Relaxed point defects in ReOsSiAl3 (Amm2)

Each is one defect in a periodic cell, named by the atoms that it adds and removes. Nearby atoms may have rearranged, and its site needn't be the most stable one. Unless it was free, the lattice is the bulk crystal's, which may come from another functional.

One interstitial H atom (Al9HOs3Re3Si3), relaxed in r2SCAN with the lattice free:
19
Lattice="4.5242 2.2742 -4.0535 4.5318 2.2678 4.0585 -4.5496 -9.0406 0.0026" pbc="T T T"
Re 0.001 -6.75 -3.974
Al 2.265 -2.188 -2.705
Al 2.374 -4.361 -1.314
Al 0.022 -2.242 -1.316
Al 4.532 -2.232 -1.306
Al 2.287 0.042 -1.266
Al 4.438 2.186 -1.348
H 1.158 -5.64 -0.769
Re 0.009 -4.503 0.046
Os -2.264 -6.748 0.09
Os 2.277 -2.222 0.077
Re 4.544 0.026 0.068
Os 6.832 2.294 0.068
Si 0.034 -2.263 1.336
Si 4.53 -2.223 1.347
Al 2.245 -4.466 1.357
Al 2.286 0.033 1.373
Si 4.568 2.253 1.352
Al 2.274 -2.233 2.777
